Relaxed structures: Fd-3m C(110) on Pm-3m CsBr(110)

3 cells of C(110) on 1 of CsBr(110), with [1-1-2] along [001]; the film is strained by −2.0% and −2.0% in the plane and +0.3% along its normal. The learned potential PET-MAD placed the film on the substrate, for up to three pairs of terminations. DFT then relaxed up to 6 Å on each side of the interface, with the rest of the substrate held and the rest of the film rigid, and the same atoms of each slab alone.

The interface (Br6C66Cs6H6), relaxed in r2SCAN+rVV10:
84
Lattice="4.2709 0 0 0 6.04 0 0 0 44.8" pbc="T T F"
Cs 0 3.019 6.694
Br 2.135 6.035 6.681
Cs 0.011 0.009 9.704
Br 2.127 3.018 9.698
Br 2.135 0 12.734
Cs 0 3.02 12.734
Cs 0 0 15.754
Br 2.135 3.02 15.754
Br 2.145 0.008 18.753
Cs 0.006 3.029 18.782
Cs 0.019 0.017 21.706
Br 2.148 3.034 21.791
C 2.539 1.028 24.784
C 3.818 1.631 24.755
C 3.959 3.036 24.776
C 0.958 3.658 24.784
C 1.103 5.063 24.759
C 2.385 5.663 24.765
C 0.351 1.065 25.856
C 1.726 1.604 25.858
C 1.773 3.079 25.851
C 3.15 3.616 25.852
C 3.194 5.092 25.856
C 0.299 5.628 25.861
C 2.466 1.08 27.149
C 3.888 1.585 27.145
C 3.887 3.094 27.148
C 1.036 3.599 27.148
C 1.038 5.108 27.147
C 2.461 5.611 27.148
C 0.327 1.083 28.405
C 1.752 1.585 28.405
C 1.75 3.096 28.405
C 3.175 3.599 28.405
C 3.174 5.109 28.405
C 0.328 5.612 28.405
C 2.462 1.083 29.668
C 3.887 1.585 29.668
C 3.885 3.096 29.668
C 1.04 3.599 29.668
C 1.038 5.109 29.668
C 2.463 5.612 29.668
C 0.327 1.083 30.93
C 1.752 1.585 30.93
C 1.75 3.096 30.93
C 3.175 3.599 30.93
C 3.174 5.109 30.93
C 0.328 5.612 30.93
C 2.462 1.083 32.193
C 3.887 1.585 32.193
C 3.885 3.096 32.193
C 1.04 3.599 32.193
C 1.038 5.109 32.193
C 2.463 5.612 32.193
C 0.327 1.083 33.455
C 1.752 1.585 33.456
C 1.75 3.096 33.455
C 3.175 3.599 33.456
C 3.174 5.109 33.455
C 0.328 5.612 33.456
C 2.462 1.083 34.713
C 3.887 1.585 34.713
C 3.885 3.096 34.713
C 1.04 3.598 34.713
C 1.038 5.109 34.713
C 2.464 5.612 34.713
C 0.328 1.082 35.972
C 1.75 1.586 35.972
C 1.752 3.095 35.972
C 3.174 3.599 35.972
C 3.175 5.109 35.972
C 0.327 5.613 35.972
C 2.473 1.076 37.21
C 3.877 1.593 37.21
C 3.897 3.089 37.21
C 1.029 3.606 37.21
C 1.049 5.102 37.21
C 2.453 5.62 37.21
H 0.102 1.244 38.115
H 1.979 1.428 38.115
H 1.526 3.257 38.115
H 3.403 3.441 38.115
H 2.95 5.271 38.115
H 0.556 5.455 38.115
